Relaxed structures: Pm-3m KMgF3(100) on R-3m YOF(0001)

5 cells of KMgF3(100) on 6 of YOF(0001), with [010] along [1-210]; the film is strained by −0.4% and −4.2% in the plane and +1.6% along its normal. The learned potential PET-MAD placed the film on the substrate, for up to three pairs of terminations. DFT then relaxed up to 6 Å on each side of the interface, with the rest of the substrate held and the rest of the film rigid, and the same atoms of each slab alone.

The interface (111 F, 25 K, 25 Mg, 36 O and 36 Y atoms), relaxed in r2SCAN+rVV10:
233
Lattice="3.786 0 0 0 19.6728 0 0 0 51.2" pbc="T T F"
F 1.896 1.097 6.661
F 0.003 4.375 6.661
F 1.896 7.654 6.661
F 0.003 10.933 6.661
F 1.896 14.212 6.661
F 0.003 17.491 6.661
Y 0 2.186 7.723
Y 1.893 5.464 7.723
Y 0 8.743 7.723
Y 1.893 12.022 7.723
Y 0 15.301 7.723
Y 1.893 18.579 7.723
O 0.002 0 8.294
O 1.895 3.279 8.294
O 0.002 6.558 8.294
O 1.895 9.836 8.294
O 0.002 13.115 8.294
O 1.895 16.394 8.294
O 0.001 2.186 9.979
O 1.894 5.465 9.979
O 0.001 8.744 9.979
O 1.894 12.023 9.979
O 0.001 15.302 9.979
O 1.894 18.58 9.979
Y 3.785 0.001 10.542
Y 1.892 3.279 10.542
Y 3.785 6.558 10.542
Y 1.892 9.837 10.542
Y 3.785 13.116 10.542
Y 1.892 16.395 10.542
F 1.893 1.093 11.601
F 0 4.372 11.601
F 1.893 7.651 11.601
F 0 10.929 11.601
F 1.893 14.208 11.601
F 0 17.487 11.601
F 0 0 12.958
F 1.893 3.279 12.958
F 0 6.558 12.958
F 1.893 9.836 12.958
F 0 13.115 12.958
F 1.893 16.394 12.958
Y 1.893 1.093 14.004
Y 0 4.372 14.004
Y 1.893 7.651 14.004
Y 0 10.929 14.004
Y 1.893 14.208 14.004
Y 0 17.487 14.004
O 0 2.186 14.56
O 1.893 5.465 14.56
O 0 8.743 14.56
O 1.893 12.022 14.56
O 0 15.301 14.56
O 1.893 18.58 14.56
O 1.893 1.093 16.277
O 0 4.372 16.277
O 1.893 7.651 16.277
O 0 10.929 16.277
O 1.893 14.208 16.277
O 0 17.487 16.277
Y 0 2.186 16.832
Y 1.893 5.465 16.832
Y 0 8.743 16.832
Y 1.893 12.022 16.832
Y 0 15.301 16.832
Y 1.893 18.58 16.832
F 0 0 17.879
F 1.893 3.279 17.879
F 0 6.558 17.879
F 1.893 9.836 17.879
F 0 13.115 17.879
F 1.893 16.394 17.879
F 3.785 2.184 19.213
F 1.892 5.485 19.234
F 1.892 18.567 19.222
F 0 8.784 19.286
F 1.893 11.991 19.287
F 0 15.28 19.259
Y 3.785 0.008 20.269
Y 1.892 3.249 20.251
Y 3.785 6.569 20.267
Y 0 13.106 20.349
Y 1.892 16.388 20.282
Y 1.893 9.853 20.392
O 1.892 1.085 20.813
O 3.785 4.359 20.798
O 3.785 17.499 20.826
O 1.892 7.661 20.87
O 1.893 14.18 20.88
O 0 10.945 20.99
O 3.784 0.045 22.512
O 1.892 3.249 22.49
O 3.785 6.512 22.496
O 1.891 16.373 22.5
O 1.893 9.789 22.692
O 0 13.209 22.65
Y 3.785 4.33 23.007
Y 1.891 1.082 23.126
Y 1.892 7.558 23.116
Y 1.893 14.268 23.135
Y 3.785 17.555 23.063
Y 0 10.939 23.282
F 1.891 18.542 23.978
F 3.784 2.152 24.143
F 1.893 5.398 24.07
F 1.893 12.111 24.138
F 3.785 8.475 24.284
F 3.783 15.618 24.348
F 1.889 0.835 25.764
F 3.782 10.627 25.755
F 3.782 18.378 26.195
Mg 3.782 0.75 26.296
F 1.889 8.633 26.349
Mg 3.782 8.552 26.282
Mg 3.781 16.276 26.349
F 3.781 6.567 26.413
F 1.888 16.321 26.355
F 3.78 14.3 26.544
F 1.887 4.576 26.596
Mg 3.78 12.401 26.596
F 3.781 2.674 26.697
Mg 3.78 4.626 26.675
F 1.887 12.355 26.732
F 3.781 0.572 28.306
K 1.888 18.297 28.268
K 1.888 6.642 28.402
F 3.781 8.628 28.36
F 3.781 16.398 28.392
K 1.888 2.634 28.496
K 1.888 10.447 28.51
F 3.781 12.301 28.541
K 1.888 14.415 28.451
F 3.78 4.684 28.58
F 1.888 0.639 30.387
Mg 3.781 0.624 30.419
F 3.781 2.599 30.447
F 1.888 8.517 30.421
F 3.781 14.416 30.444
F 1.888 16.384 30.439
Mg 3.781 16.39 30.433
F 3.781 18.35 30.431
F 1.887 4.58 30.529
Mg 3.781 4.598 30.515
F 3.781 6.578 30.478
Mg 3.781 8.523 30.463
F 3.781 10.468 30.517
F 1.888 12.446 30.508
Mg 3.781 12.443 30.503
F 3.781 0.646 32.48
K 1.888 2.614 32.48
F 3.781 4.581 32.48
K 1.888 6.548 32.48
F 3.781 8.515 32.48
K 1.888 10.483 32.48
F 3.781 12.45 32.48
K 1.888 14.417 32.48
F 3.781 16.384 32.48
K 1.888 18.352 32.48
F 1.888 0.646 34.487
Mg 3.781 0.646 34.487
F 3.781 2.614 34.487
F 1.888 4.581 34.487
Mg 3.781 4.581 34.487
F 3.781 6.548 34.487
F 1.888 8.515 34.487
Mg 3.781 8.515 34.487
F 3.781 10.483 34.487
F 1.888 12.45 34.487
Mg 3.781 12.45 34.487
F 3.781 14.417 34.487
F 1.888 16.384 34.487
Mg 3.781 16.384 34.487
F 3.781 18.352 34.487
F 3.781 0.646 36.495
K 1.888 2.614 36.495
F 3.781 4.581 36.495
K 1.888 6.548 36.495
F 3.781 8.515 36.495
K 1.888 10.483 36.495
F 3.781 12.45 36.495
K 1.888 14.417 36.495
F 3.781 16.384 36.495
K 1.888 18.352 36.495
F 1.888 0.646 38.502
Mg 3.781 0.646 38.502
F 3.781 2.614 38.502
F 1.888 4.581 38.502
Mg 3.781 4.581 38.502
F 3.781 6.548 38.502
F 1.888 8.515 38.502
Mg 3.781 8.515 38.502
F 3.781 10.483 38.502
F 1.888 12.45 38.502
Mg 3.781 12.45 38.502
F 3.781 14.417 38.502
F 1.888 16.384 38.502
Mg 3.781 16.384 38.502
F 3.781 18.352 38.502
F 3.779 0.645 40.514
K 1.884 2.608 40.509
F 3.779 4.58 40.514
K 1.884 6.543 40.509
F 3.779 8.514 40.514
K 1.884 10.477 40.509
F 3.779 12.449 40.514
K 1.884 14.412 40.509
F 3.779 16.383 40.514
K 1.884 18.346 40.509
F 1.886 0.645 42.52
Mg 3.779 0.646 42.531
F 3.779 2.613 42.522
F 1.886 4.58 42.52
Mg 3.779 4.581 42.531
F 3.779 6.547 42.522
F 1.886 8.514 42.52
Mg 3.779 8.515 42.531
F 3.779 10.482 42.522
F 1.886 12.449 42.52
Mg 3.779 12.45 42.531
F 3.779 14.417 42.522
F 1.886 16.383 42.52
Mg 3.779 16.385 42.531
F 3.779 18.351 42.522
F 3.778 0.646 44.541
K 1.888 2.613 44.494
F 3.778 4.581 44.541
K 1.888 6.547 44.494
F 3.778 8.515 44.541
K 1.888 10.482 44.494
F 3.778 12.45 44.541
K 1.888 14.417 44.494
F 3.778 16.384 44.541
K 1.888 18.351 44.494

The strained slab of Pm-3m KMgF3(100) alone (75 F, 25 K and 25 Mg atoms), relaxed in r2SCAN+rVV10:
125
Lattice="3.786 0 0 0 19.6728 0 0 0 32" pbc="T T F"
F 1.887 0.644 6.887
F 1.887 4.577 6.882
F 1.887 8.512 6.881
F 1.886 12.447 6.881
F 1.887 16.383 6.884
F 3.777 2.611 7.026
F 3.777 6.545 7.027
F 3.777 10.48 7.029
F 3.778 14.415 7.029
F 3.777 18.349 7.028
Mg 3.78 0.644 7.085
Mg 3.78 4.579 7.082
Mg 3.779 8.513 7.082
Mg 3.779 12.448 7.082
Mg 3.781 16.382 7.083
F 3.781 0.643 9.044
K 1.886 2.613 8.986
F 3.779 4.577 9.042
K 1.889 6.546 8.992
F 3.781 8.512 9.042
K 1.886 10.479 8.992
F 3.78 12.447 9.043
K 1.887 14.414 8.994
F 3.78 16.381 9.044
K 1.889 18.347 8.992
F 1.891 0.643 11.044
F 3.776 2.61 11.045
F 1.888 4.577 11.04
F 3.781 6.545 11.043
F 1.889 8.511 11.042
F 3.781 10.48 11.044
F 1.889 12.447 11.042
F 3.781 14.415 11.044
F 1.888 16.382 11.042
F 3.781 18.35 11.045
Mg 3.784 0.647 11.053
Mg 3.78 4.578 11.053
Mg 3.783 8.513 11.053
Mg 3.782 12.448 11.053
Mg 3.782 16.384 11.054
F 3.782 0.643 13.059
K 1.889 2.611 13.059
F 3.782 4.578 13.059
K 1.889 6.545 13.059
F 3.782 8.512 13.059
K 1.889 10.48 13.059
F 3.782 12.447 13.059
K 1.889 14.414 13.059
F 3.782 16.381 13.059
K 1.889 18.349 13.059
F 1.889 0.643 15.066
Mg 3.782 0.643 15.066
F 3.782 2.611 15.066
F 1.889 4.578 15.066
Mg 3.782 4.578 15.066
F 3.782 6.545 15.066
F 1.889 8.512 15.066
Mg 3.782 8.512 15.066
F 3.782 10.48 15.066
F 1.889 12.447 15.066
Mg 3.782 12.447 15.066
F 3.782 14.414 15.066
F 1.889 16.381 15.066
Mg 3.782 16.381 15.066
F 3.782 18.349 15.066
F 3.782 0.643 17.073
K 1.889 2.611 17.073
F 3.782 4.578 17.073
K 1.889 6.545 17.073
F 3.782 8.512 17.073
K 1.889 10.48 17.073
F 3.782 12.447 17.073
K 1.889 14.414 17.073
F 3.782 16.381 17.073
K 1.889 18.349 17.073
F 1.889 0.643 19.081
Mg 3.782 0.643 19.081
F 3.782 2.611 19.081
F 1.889 4.578 19.081
Mg 3.782 4.578 19.081
F 3.782 6.545 19.081
F 1.889 8.512 19.081
Mg 3.782 8.512 19.081
F 3.782 10.48 19.081
F 1.889 12.447 19.081
Mg 3.782 12.447 19.081
F 3.782 14.414 19.081
F 1.889 16.381 19.081
Mg 3.782 16.381 19.081
F 3.782 18.349 19.081
F 3.78 0.642 21.093
K 1.885 2.605 21.088
F 3.78 4.577 21.093
K 1.885 6.54 21.088
F 3.78 8.511 21.093
K 1.885 10.474 21.088
F 3.78 12.446 21.093
K 1.885 14.409 21.088
F 3.78 16.38 21.093
K 1.885 18.343 21.088
F 1.887 0.642 23.099
Mg 3.78 0.643 23.11
F 3.78 2.61 23.101
F 1.887 4.577 23.099
Mg 3.78 4.578 23.11
F 3.78 6.544 23.101
F 1.887 8.511 23.099
Mg 3.78 8.512 23.11
F 3.78 10.479 23.101
F 1.887 12.446 23.099
Mg 3.78 12.447 23.11
F 3.78 14.414 23.101
F 1.887 16.38 23.099
Mg 3.78 16.382 23.11
F 3.78 18.348 23.101
F 3.78 0.643 25.119
K 1.889 2.61 25.073
F 3.78 4.578 25.119
K 1.889 6.544 25.073
F 3.78 8.512 25.119
K 1.889 10.479 25.073
F 3.78 12.447 25.119
K 1.889 14.414 25.073
F 3.78 16.381 25.119
K 1.889 18.348 25.073

The interface (111 F, 25 K, 25 Mg, 36 O and 36 Y atoms), relaxed in r2SCAN+rVV10:
233
Lattice="3.786 0 0 0 19.6728 0 0 0 51.84" pbc="T T F"
F 1.896 1.097 6.776
F 0.003 4.375 6.776
F 1.896 7.654 6.776
F 0.003 10.933 6.776
F 1.896 14.212 6.776
F 0.003 17.491 6.776
Y 0 2.186 7.838
Y 1.893 5.464 7.838
Y 0 8.743 7.838
Y 1.893 12.022 7.838
Y 0 15.301 7.838
Y 1.893 18.579 7.838
O 0.002 0 8.409
O 1.895 3.279 8.409
O 0.002 6.558 8.409
O 1.895 9.836 8.409
O 0.002 13.115 8.409
O 1.895 16.394 8.409
O 0.001 2.186 10.095
O 1.894 5.465 10.095
O 0.001 8.744 10.095
O 1.894 12.023 10.095
O 0.001 15.302 10.095
O 1.894 18.58 10.095
Y 3.785 0.001 10.657
Y 1.892 3.279 10.657
Y 3.785 6.558 10.657
Y 1.892 9.837 10.657
Y 3.785 13.116 10.657
Y 1.892 16.395 10.657
F 1.893 1.093 11.716
F 0 4.372 11.716
F 1.893 7.651 11.716
F 0 10.929 11.716
F 1.893 14.208 11.716
F 0 17.487 11.716
F 0 0 13.073
F 1.893 3.279 13.073
F 0 6.558 13.073
F 1.893 9.836 13.073
F 0 13.115 13.073
F 1.893 16.394 13.073
Y 1.893 1.093 14.119
Y 0 4.372 14.119
Y 1.893 7.651 14.119
Y 0 10.929 14.119
Y 1.893 14.208 14.119
Y 0 17.487 14.119
O 0 2.186 14.675
O 1.893 5.465 14.675
O 0 8.743 14.675
O 1.893 12.022 14.675
O 0 15.301 14.675
O 1.893 18.58 14.675
O 1.893 1.093 16.392
O 0 4.372 16.392
O 1.893 7.651 16.392
O 0 10.929 16.392
O 1.893 14.208 16.392
O 0 17.487 16.392
Y 0 2.186 16.947
Y 1.893 5.465 16.947
Y 0 8.743 16.947
Y 1.893 12.022 16.947
Y 0 15.301 16.947
Y 1.893 18.58 16.947
F 0 0 17.994
F 1.893 3.279 17.994
F 0 6.558 17.994
F 1.893 9.836 17.994
F 0 13.115 17.994
F 1.893 16.394 17.994
F 3.785 2.202 19.343
F 1.891 18.578 19.336
F 1.891 5.482 19.369
F 3.785 8.747 19.389
F 1.893 12.006 19.382
F 3.784 15.282 19.355
Y 1.891 3.287 20.389
Y 3.782 6.565 20.432
Y 3.784 13.107 20.433
Y 1.888 16.387 20.385
Y 3.785 19.671 20.361
Y 1.895 9.841 20.46
O 1.893 1.097 20.918
O 3.78 17.484 20.923
O 3.784 4.375 20.97
O 1.889 7.654 21.017
O 0.002 10.928 21.03
O 1.891 14.203 20.978
O 1.887 3.261 22.636
O 1.881 16.415 22.619
O 0.003 19.671 22.587
O 3.782 6.535 22.691
O 1.895 9.84 22.729
O 0 13.136 22.689
Y 1.886 1.073 23.154
Y 0.004 4.332 23.218
Y 1.881 14.249 23.227
Y 0.001 17.511 23.171
Y 1.879 7.627 23.267
Y 0.014 10.945 23.299
F 3.742 2.103 24.233
F 3.727 15.396 24.246
F 1.939 18.595 24.217
F 1.918 5.392 24.297
F 3.756 8.727 24.329
F 1.931 12.095 24.319
F 0.781 3.051 26.824
F 0.772 6.945 26.8
F 0.704 10.848 26.761
F 0.825 14.745 26.82
F 0.7 18.716 26.808
K 2.676 1.042 26.871
K 2.635 4.987 26.91
K 2.656 8.897 26.878
K 2.654 12.811 26.888
K 2.638 16.745 26.853
F 0.757 1.03 28.81
Mg 0.763 3.004 28.816
F 2.656 2.995 28.847
Mg 0.759 6.938 28.812
F 2.652 6.941 28.836
F 0.751 8.901 28.826
Mg 0.744 10.858 28.797
F 2.636 10.857 28.81
F 0.758 12.816 28.835
Mg 0.772 14.786 28.813
F 2.666 14.79 28.844
F 0.756 16.755 28.815
Mg 0.743 18.727 28.801
F 2.636 18.731 28.834
F 0.758 4.975 28.852
K 2.647 1.024 30.839
F 0.758 2.991 30.837
K 2.65 4.963 30.85
F 0.757 6.938 30.836
K 2.646 8.897 30.846
F 0.75 10.859 30.829
K 2.649 12.827 30.846
F 0.763 14.794 30.836
K 2.649 16.764 30.839
F 0.75 18.731 30.83
F 0.755 1.026 32.849
Mg 0.755 2.994 32.849
F 2.648 2.994 32.849
F 0.755 4.961 32.849
Mg 0.755 6.928 32.849
F 2.648 6.928 32.849
F 0.755 8.895 32.849
Mg 0.755 10.863 32.849
F 2.648 10.863 32.849
F 0.755 12.83 32.849
Mg 0.755 14.797 32.849
F 2.648 14.797 32.849
F 0.755 16.765 32.849
Mg 0.755 18.732 32.849
F 2.648 18.732 32.849
K 2.648 1.026 34.856
F 0.755 2.994 34.856
K 2.648 4.961 34.856
F 0.755 6.928 34.856
K 2.648 8.895 34.856
F 0.755 10.863 34.856
K 2.648 12.83 34.856
F 0.755 14.797 34.856
K 2.648 16.765 34.856
F 0.755 18.732 34.856
F 0.755 1.026 36.863
Mg 0.755 2.994 36.863
F 2.648 2.994 36.863
F 0.755 4.961 36.863
Mg 0.755 6.928 36.863
F 2.648 6.928 36.863
F 0.755 8.895 36.863
Mg 0.755 10.863 36.863
F 2.648 10.863 36.863
F 0.755 12.83 36.863
Mg 0.755 14.797 36.863
F 2.648 14.797 36.863
F 0.755 16.765 36.863
Mg 0.755 18.732 36.863
F 2.648 18.732 36.863
K 2.648 1.026 38.871
F 0.755 2.994 38.871
K 2.648 4.961 38.871
F 0.755 6.928 38.871
K 2.648 8.895 38.871
F 0.755 10.863 38.871
K 2.648 12.83 38.871
F 0.755 14.797 38.871
K 2.648 16.765 38.871
F 0.755 18.732 38.871
F 0.752 1.027 40.884
Mg 0.755 2.995 40.877
F 2.647 2.994 40.886
F 0.752 4.962 40.884
Mg 0.755 6.93 40.877
F 2.647 6.928 40.886
F 0.752 8.896 40.884
Mg 0.755 10.865 40.877
F 2.647 10.863 40.886
F 0.752 12.831 40.884
Mg 0.755 14.799 40.877
F 2.647 14.797 40.886
F 0.752 16.765 40.884
Mg 0.755 18.734 40.877
F 2.647 18.732 40.886
K 2.646 1.025 42.932
F 0.753 2.993 42.886
K 2.646 4.96 42.932
F 0.753 6.928 42.886
K 2.646 8.894 42.932
F 0.753 10.862 42.886
K 2.646 12.829 42.932
F 0.753 14.797 42.886
K 2.646 16.763 42.932
F 0.753 18.732 42.886
Mg 0.751 2.995 44.844
Mg 0.751 6.93 44.844
Mg 0.751 10.864 44.844
Mg 0.751 14.799 44.844
Mg 0.751 18.733 44.844
F 0.747 1.027 44.891
F 0.747 4.962 44.891
F 0.747 8.896 44.891
F 0.747 12.831 44.891
F 0.747 16.765 44.891
F 2.645 2.993 45.046
F 2.645 6.928 45.046
F 2.645 10.862 45.046
F 2.645 14.797 45.046
F 2.645 18.731 45.046

The strained slab of Pm-3m KMgF3(100) alone (75 F, 25 K and 25 Mg atoms), relaxed in r2SCAN+rVV10:
125
Lattice="3.786 0 0 0 19.6728 0 0 0 32" pbc="T T F"
K 2.644 1.027 6.934
F 0.75 2.995 6.883
K 2.644 4.962 6.934
F 0.75 6.929 6.883
K 2.644 8.896 6.934
F 0.75 10.864 6.883
K 2.644 12.831 6.934
F 0.75 14.799 6.883
K 2.644 16.765 6.934
F 0.75 18.733 6.883
F 0.75 1.028 8.899
Mg 0.75 2.995 8.882
F 2.643 2.995 8.905
F 0.75 4.962 8.899
Mg 0.75 6.93 8.882
F 2.643 6.929 8.905
F 0.75 8.897 8.899
Mg 0.75 10.864 8.882
F 2.643 10.864 8.905
F 0.75 12.831 8.899
Mg 0.75 14.799 8.882
F 2.643 14.798 8.905
F 0.75 16.766 8.899
Mg 0.75 18.733 8.882
F 2.643 18.733 8.905
K 2.644 1.027 10.913
F 0.75 2.995 10.906
K 2.644 4.962 10.913
F 0.75 6.93 10.906
K 2.644 8.896 10.913
F 0.75 10.864 10.906
K 2.644 12.831 10.913
F 0.75 14.799 10.906
K 2.644 16.766 10.913
F 0.75 18.733 10.906
F 0.751 1.028 12.921
Mg 0.751 2.995 12.921
F 2.644 2.995 12.921
F 0.751 4.963 12.921
Mg 0.751 6.93 12.921
F 2.644 6.93 12.921
F 0.751 8.897 12.921
Mg 0.751 10.865 12.921
F 2.644 10.865 12.921
F 0.751 12.832 12.921
Mg 0.751 14.799 12.921
F 2.644 14.799 12.921
F 0.751 16.766 12.921
Mg 0.751 18.734 12.921
F 2.644 18.734 12.921
K 2.644 1.028 14.928
F 0.751 2.995 14.928
K 2.644 4.963 14.928
F 0.751 6.93 14.928
K 2.644 8.897 14.928
F 0.751 10.865 14.928
K 2.644 12.832 14.928
F 0.751 14.799 14.928
K 2.644 16.766 14.928
F 0.751 18.734 14.928
F 0.751 1.028 16.935
Mg 0.751 2.995 16.935
F 2.644 2.995 16.935
F 0.751 4.963 16.935
Mg 0.751 6.93 16.935
F 2.644 6.93 16.935
F 0.751 8.897 16.935
Mg 0.751 10.865 16.935
F 2.644 10.865 16.935
F 0.751 12.832 16.935
Mg 0.751 14.799 16.935
F 2.644 14.799 16.935
F 0.751 16.766 16.935
Mg 0.751 18.734 16.935
F 2.644 18.734 16.935
K 2.644 1.028 18.942
F 0.751 2.995 18.942
K 2.644 4.963 18.942
F 0.751 6.93 18.942
K 2.644 8.897 18.942
F 0.751 10.865 18.942
K 2.644 12.832 18.942
F 0.751 14.799 18.942
K 2.644 16.766 18.942
F 0.751 18.734 18.942
Mg 0.751 2.997 20.948
Mg 0.751 6.932 20.948
Mg 0.751 10.866 20.948
Mg 0.751 14.801 20.948
Mg 0.751 18.735 20.948
F 0.748 1.029 20.956
F 2.643 2.996 20.957
F 0.748 4.964 20.956
F 2.643 6.93 20.957
F 0.748 8.898 20.956
F 2.643 10.865 20.957
F 0.748 12.833 20.956
F 2.643 14.799 20.957
F 0.748 16.767 20.956
F 2.643 18.734 20.957
K 2.642 1.027 23.004
F 0.749 2.995 22.957
K 2.642 4.962 23.004
F 0.749 6.93 22.957
K 2.642 8.896 23.004
F 0.749 10.864 22.957
K 2.642 12.831 23.004
F 0.749 14.799 22.957
K 2.642 16.765 23.004
F 0.749 18.733 22.957
Mg 0.748 2.997 24.916
Mg 0.748 6.931 24.916
Mg 0.748 10.866 24.916
Mg 0.748 14.801 24.916
Mg 0.748 18.735 24.916
F 0.743 1.029 24.963
F 0.743 4.963 24.963
F 0.743 8.898 24.963
F 0.743 12.833 24.963
F 0.743 16.767 24.963
F 2.641 2.995 25.118
F 2.641 6.93 25.118
F 2.641 10.864 25.118
F 2.641 14.799 25.118
F 2.641 18.733 25.118
